Relaxed structures: Si0.6875Ge0.3125/Si0.875Ge0.125 on Si(110)

Each layer is strained to the substrate's lattice, and an alloy is one quasirandom cell.

A superlattice of the two layers (Ge28Si100), relaxed in r2SCAN:
128
Lattice="7.682 0 0 0 10.864 0 0 0 31.0801" pbc="T T T"
Si 3.842 5.408 0.933
Si 0 0.007 0.96
Si 3.842 0.009 0.99
Si 1.947 4.047 0.96
Si 5.734 4.034 0.973
Ge 7.679 5.403 1.017
Si 1.92 9.519 0.983
Si 5.763 9.533 1.017
Si 3.857 1.319 2.94
Si 7.666 1.339 2.889
Ge 1.924 2.71 2.931
Si 5.758 2.68 2.89
Si 0.007 6.814 2.946
Ge 3.836 6.809 2.865
Si 1.898 8.183 2.916
Si 5.785 8.17 2.929
Ge 5.804 4.061 4.837
Si 1.884 4.088 4.874
Ge 3.822 5.434 4.861
Si 0.022 5.487 4.879
Si 1.936 9.477 4.875
Si 5.747 9.469 4.884
Si 3.846 10.82 4.853
Ge 7.678 10.861 4.871
Ge 3.837 1.293 6.829
Ge 1.896 2.734 6.834
Si 0.001 6.813 6.822
Si 1.901 8.179 6.841
Si 5.784 8.174 6.842
Si 0.005 1.32 6.858
Ge 5.786 2.711 6.855
Ge 3.843 6.805 6.861
Si 1.937 4.084 8.79
Si 5.746 4.064 8.811
Si 3.845 5.411 8.79
Ge 7.68 5.457 8.798
Si 1.908 9.502 8.79
Si 5.777 9.498 8.79
Si 3.842 10.825 8.811
Si 0.002 10.858 8.786
Si 3.862 1.316 10.734
Si 7.663 1.34 10.704
Ge 1.922 2.708 10.734
Si 5.762 2.685 10.707
Ge 3.839 6.812 10.71
Si 1.896 8.178 10.729
Si 5.788 8.173 10.734
Si 0.005 6.818 10.762
Ge 7.678 0.004 12.688
Si 1.885 4.08 12.684
Ge 5.803 4.054 12.662
Ge 3.822 5.428 12.698
Si 0.022 5.478 12.685
Si 1.936 9.485 12.677
Si 5.748 9.476 12.685
Si 3.846 10.832 12.661
Ge 3.834 1.305 14.637
Si 0.005 6.794 14.639
Si 1.896 8.18 14.638
Si 5.788 8.168 14.638
Si 0.007 1.319 14.682
Ge 1.892 2.744 14.652
Ge 5.789 2.714 14.683
Ge 3.839 6.809 14.692
Si 1.913 4.101 16.614
Si 5.769 4.101 16.622
Si 3.843 5.429 16.638
Si 7.68 5.46 16.584
Si 1.911 9.493 16.591
Si 5.772 9.496 16.577
Si 3.841 10.825 16.607
Si 0.001 10.854 16.61
Si 3.848 1.362 18.498
Si 7.675 1.365 18.518
Si 1.92 2.696 18.488
Si 5.761 2.727 18.523
Si 3.85 6.796 18.541
Si 7.672 6.795 18.515
Si 1.919 8.127 18.501
Si 5.763 8.161 18.511
Si 3.86 0.046 20.442
Ge 1.925 4.056 20.445
Si 7.661 5.423 20.418
Ge 1.925 9.518 20.446
Si 5.757 9.543 20.416
Si 7.662 0.035 20.453
Si 5.755 4.066 20.46
Si 3.86 5.448 20.463
Si 3.847 1.36 22.395
Si 7.674 1.359 22.397
Si 1.919 2.699 22.412
Si 5.761 2.725 22.397
Ge 0.017 6.768 22.383
Si 3.823 6.772 22.397
Si 1.944 8.155 22.406
Ge 5.734 8.183 22.381
Si 3.841 0.008 24.326
Si 7.681 0.003 24.323
Si 1.922 4.065 24.324
Si 5.757 4.07 24.324
Si 3.84 5.427 24.322
Si 7.679 5.408 24.34
Si 1.923 9.509 24.323
Si 5.758 9.53 24.344
Si 3.843 1.365 26.244
Si 7.678 1.363 26.244
Si 1.922 2.697 26.225
Si 5.757 2.722 26.247
Si 3.846 6.792 26.238
Si 7.674 6.789 26.239
Si 1.92 8.131 26.229
Si 5.76 8.158 26.247
Si 3.859 0.034 28.174
Si 7.662 0.027 28.177
Ge 1.924 4.063 28.177
Si 5.755 4.072 28.177
Si 7.66 5.431 28.152
Si 3.859 5.453 28.168
Ge 1.925 9.509 28.184
Si 5.755 9.535 28.156
Si 3.851 1.349 30.126
Si 7.671 1.358 30.115
Si 1.922 2.688 30.134
Si 5.758 2.721 30.11
Ge 0.012 6.789 30.104
Si 3.827 6.769 30.107
Ge 5.729 8.19 30.127
Si 1.948 8.153 30.15
